Relaxed structures: BaLaAu4

Films of BaLaAu4 with (11-20) faces were cut to different thicknesses. Each has the bulk's composition, and bare surfaces. Indices refer to the conventional cell of the ordered crystal (P6/mmm). The in-plane lattice was held at the bulk's, and all atoms relaxed.

BaLaAu4 (P6/mmm), relaxed in PBEsol:
{"group": "P6/mmm", "cell": {"a": 4.759, "c": 7.794}, "sites": [["Au", "4h", "1/3", "2/3", 0.2886], ["Ba", "1a", 0, 0, 0], ["La", "1b", 0, 0, 0.5]]}

The (11-20) surface of BaLaAu4 (P6/mmm), 4.8 Å film, relaxed in r2SCAN:
12
Lattice="7.9774 0 0 0 8.3144 0 0 0 15.3809" pbc="T T F"
Au 2.381 1.488 6.236
Au 5.596 1.488 6.236
Au 2.381 6.826 6.236
Au 5.596 6.826 6.236
La 3.989 4.157 7.025
Ba 0 4.157 7.177
Ba 0 0 8.204
La 3.989 0 8.356
Au 2.381 2.669 9.145
Au 5.596 2.669 9.145
Au 2.381 5.645 9.145
Au 5.596 5.645 9.145

The (11-20) surface of BaLaAu4 (P6/mmm), 4.8 Å film, relaxed in PBEsol:
12
Lattice="7.7938 0 0 0 8.2435 0 0 0 15.3809" pbc="T T F"
Au 2.348 1.444 6.286
Au 5.446 1.444 6.286
Au 2.348 6.799 6.286
Au 5.446 6.799 6.286
La 3.897 4.122 6.968
Ba 0 4.122 7.177
Ba 0 0 8.204
La 3.897 0 8.412
Au 2.348 2.678 9.094
Au 5.446 2.678 9.094
Au 2.348 5.566 9.094
Au 5.446 5.566 9.094

The (11-20) surface of BaLaAu4 (P6/mmm), 7.1 Å film, relaxed in r2SCAN:
18
Lattice="7.9774 0 0 0 8.3144 0 0 0 17.7618" pbc="T T F"
Au 2.484 1.404 6.43
Au 5.494 1.404 6.43
Au 2.484 6.911 6.43
Au 5.494 6.911 6.43
Ba 0 4.157 6.579
La 3.989 4.157 6.886
Ba 0 0 8.881
La 3.989 0 8.881
Au 2.087 2.732 8.881
Au 5.89 2.732 8.881
Au 2.087 5.582 8.881
Au 5.89 5.582 8.881
La 3.989 4.157 10.876
Ba 0 4.157 11.182
Au 2.484 1.404 11.332
Au 5.494 1.404 11.332
Au 2.484 6.911 11.332
Au 5.494 6.911 11.332

The (11-20) surface of BaLaAu4 (P6/mmm), 7.1 Å film, relaxed in PBEsol:
18
Lattice="7.7938 0 0 0 8.2435 0 0 0 17.7618" pbc="T T F"
Au 2.437 1.388 6.473
Au 5.357 1.388 6.473
Au 2.437 6.856 6.473
Au 5.357 6.856 6.473
Ba 0 4.122 6.568
La 3.897 4.122 6.914
Ba 0 0 8.881
La 3.897 0 8.881
Au 1.997 2.717 8.881
Au 5.797 2.717 8.881
Au 1.997 5.526 8.881
Au 5.797 5.526 8.881
La 3.897 4.122 10.848
Ba 0 4.122 11.194
Au 2.437 1.388 11.289
Au 5.357 1.388 11.289
Au 2.437 6.856 11.289
Au 5.357 6.856 11.289

The (11-20) surface of BaLaAu4 (P6/mmm), 9.5 Å film, relaxed in r2SCAN:
24
Lattice="7.9774 0 0 0 8.3144 0 0 0 20.1427" pbc="T T F"
Au 2.504 1.412 6.433
Au 5.473 1.412 6.433
Au 2.504 6.902 6.433
Au 5.473 6.902 6.433
Ba 0 4.157 6.606
La 3.989 4.157 6.862
Ba 0 0 8.641
La 3.989 0 8.942
Au 2.143 2.762 8.888
Au 5.835 2.762 8.888
Au 2.143 5.552 8.888
Au 5.835 5.552 8.888
La 3.989 4.157 11.2
Au 2.143 1.395 11.255
Au 5.835 1.395 11.255
Au 2.143 6.919 11.255
Au 5.835 6.919 11.255
Ba 0 4.157 11.502
La 3.989 0 13.281
Ba 0 0 13.537
Au 2.504 2.745 13.71
Au 5.473 2.745 13.71
Au 2.504 5.57 13.71
Au 5.473 5.57 13.71

The (11-20) surface of BaLaAu4 (P6/mmm), 9.5 Å film, relaxed in PBEsol:
24
Lattice="7.7938 0 0 0 8.2435 0 0 0 20.1427" pbc="T T F"
Au 2.446 1.391 6.478
Au 5.348 1.391 6.478
Au 2.446 6.853 6.478
Au 5.348 6.853 6.478
Ba 0 4.122 6.65
La 3.897 4.122 6.876
Ba 0 0 8.656
La 3.897 0 8.95
Au 2.097 2.738 8.895
Au 5.697 2.738 8.895
Au 2.097 5.506 8.895
Au 5.697 5.506 8.895
Au 2.097 1.384 11.248
Au 5.697 1.384 11.248
La 3.897 4.122 11.193
Au 2.097 6.86 11.248
Au 5.697 6.86 11.248
Ba 0 4.122 11.486
La 3.897 0 13.266
Ba 0 0 13.493
Au 2.446 2.731 13.664
Au 5.348 2.731 13.664
Au 2.446 5.513 13.664
Au 5.348 5.513 13.664
